Relaxed crystal structures

Ag3Hg2Ga3Te8 (P-4), relaxed in r2SCAN+rVV10:
{"group": "P-4", "cell": {"a": 6.367, "c": 12.337}, "sites": [["Ag", "1a", 0, 0, 0], ["Ag", "2g", 0, 0.5, 0.2399], ["Hg", "1b", 0, 0, 0.5], ["Hg", "1d", 0.5, 0.5, 0.5], ["Ga", "1c", 0.5, 0.5, 0], ["Ga", "2g", 0, 0.5, 0.7562], ["Te", "4h", 0.2679, 0.2471, 0.1207], ["Te", "4h", 0.256, 0.7603, 0.3628]]}

Hg2Au3In3Te8 (P-4), relaxed in r2SCAN+rVV10:
{"group": "P-4", "cell": {"a": 6.43, "c": 12.873}, "sites": [["Au", "1a", 0, 0, 0], ["Au", "2g", 0, 0.5, 0.2455], ["Hg", "1b", 0, 0, 0.5], ["Hg", "1d", 0.5, 0.5, 0.5], ["In", "1c", 0.5, 0.5, 0], ["In", "2g", 0, 0.5, 0.752], ["Te", "4h", 0.2378, 0.2487, 0.1233], ["Te", "4h", 0.2425, 0.7436, 0.3695]]}

Ag3Hg2In3Se8 (P-4), relaxed in r2SCAN+rVV10:
{"group": "P-4", "cell": {"a": 6.121, "c": 11.927}, "sites": [["Ag", "1a", 0, 0, 0], ["Ag", "2g", 0, 0.5, 0.2427], ["Hg", "1b", 0, 0, 0.5], ["Hg", "1d", 0.5, 0.5, 0.5], ["In", "1c", 0.5, 0.5, 0], ["In", "2g", 0, 0.5, 0.7506], ["Se", "4h", 0.2564, 0.2469, 0.1231], ["Se", "4h", 0.2488, 0.7509, 0.3696]]}

Cu3Hg2In3Te8 (P-4), relaxed in r2SCAN+rVV10:
{"group": "P-4", "cell": {"a": 6.264, "c": 12.63}, "sites": [["Cu", "1a", 0, 0, 0], ["Cu", "2g", 0, 0.5, 0.2392], ["Hg", "1b", 0, 0, 0.5], ["Hg", "1d", 0.5, 0.5, 0.5], ["In", "1c", 0.5, 0.5, 0], ["In", "2g", 0, 0.5, 0.7546], ["Te", "4h", 0.2186, 0.2482, 0.1211], ["Te", "4h", 0.231, 0.7302, 0.3626]]}

Cu3Hg2Ga3Te8 (P-4), relaxed in r2SCAN+rVV10:
{"group": "P-4", "cell": {"a": 6.094, "c": 12.37}, "sites": [["Cu", "1a", 0, 0, 0], ["Cu", "2g", 0, 0.5, 0.2349], ["Hg", "1b", 0, 0, 0.5], ["Hg", "1d", 0.5, 0.5, 0.5], ["Ga", "1c", 0.5, 0.5, 0], ["Ga", "2g", 0, 0.5, 0.7601], ["Te", "4h", 0.2398, 0.2477, 0.1186], ["Te", "4h", 0.2421, 0.7436, 0.3548]]}
